Relaxed surfaces of Hf4C3O (Cmmm)

Miller indices refer to the conventional cell with roughly a = 6.6 Å, b = 9.2 Å, c = 3.3 Å. A slab's termination, or an adsorbate's site, needn't be the most stable one. Unless it was free, the lattice is the bulk crystal's, which may come from another functional.

A (201) slab with C added as an adsorbate (C13Hf16O4), relaxed in r2SCAN with the first 16 atoms held:
33
Lattice="6.5275 0 0 0.0181 6.5275 0 0 0 22.0511" pbc="T T F"
C 4.102 0.81 6.256
C 0.822 4.099 6.256
C 4.107 4.095 6.343
O 0.813 0.811 6.378
Hf 2.504 2.497 6.407
Hf 5.707 2.471 6.428
Hf 2.487 5.7 6.428
Hf 5.674 5.658 6.397
O 5.747 5.731 8.493
C 2.464 2.457 8.584
C 5.721 2.458 8.579
Hf 4.047 4.036 8.637
C 2.474 5.714 8.579
Hf 0.874 0.871 8.684
Hf 4.047 0.863 8.662
Hf 0.874 4.045 8.662
Hf 2.427 2.407 10.866
Hf 5.772 2.415 10.925
Hf 2.451 5.754 10.897
Hf 5.783 5.766 10.921
C 0.83 0.81 10.961
C 4.09 0.807 10.964
C 0.844 4.101 10.965
O 4.084 4.09 11.023
C 5.738 2.454 13.078
Hf 0.826 4.148 13.138
Hf 0.798 0.748 13.158
Hf 4.088 0.774 13.174
O 2.435 2.468 13.175
Hf 4.144 4.148 13.233
C 5.72 5.706 13.203
C 2.477 5.704 13.285
C 5.357 2.498 14.38

A (201) slab with F added as an adsorbate (C12FHf16O4), relaxed in r2SCAN with the first 16 atoms held:
33
Lattice="6.5275 0 0 0.0181 6.5275 0 0 0 22.0511" pbc="T T F"
C 4.102 0.81 6.256
C 0.822 4.099 6.256
C 4.107 4.095 6.343
O 0.813 0.811 6.378
Hf 2.504 2.497 6.407
Hf 5.707 2.471 6.428
Hf 2.487 5.7 6.428
Hf 5.674 5.658 6.397
O 5.747 5.731 8.493
C 2.464 2.457 8.584
C 5.721 2.458 8.579
Hf 4.047 4.036 8.637
C 2.474 5.714 8.579
Hf 0.874 0.871 8.684
Hf 4.047 0.863 8.662
Hf 0.874 4.045 8.662
Hf 2.435 2.428 10.865
Hf 5.754 2.444 10.91
Hf 2.46 5.747 10.91
C 0.824 0.822 10.968
C 4.101 0.82 10.971
C 0.831 4.099 10.97
O 4.099 4.088 10.966
Hf 5.776 5.76 10.957
Hf 0.798 0.796 13.149
Hf 4.117 0.822 13.128
Hf 0.833 4.115 13.128
O 2.5 2.493 13.171
C 5.739 2.465 13.245
C 2.48 5.733 13.245
C 5.738 5.723 13.214
Hf 4.155 4.144 13.559
F 3.974 3.963 15.444
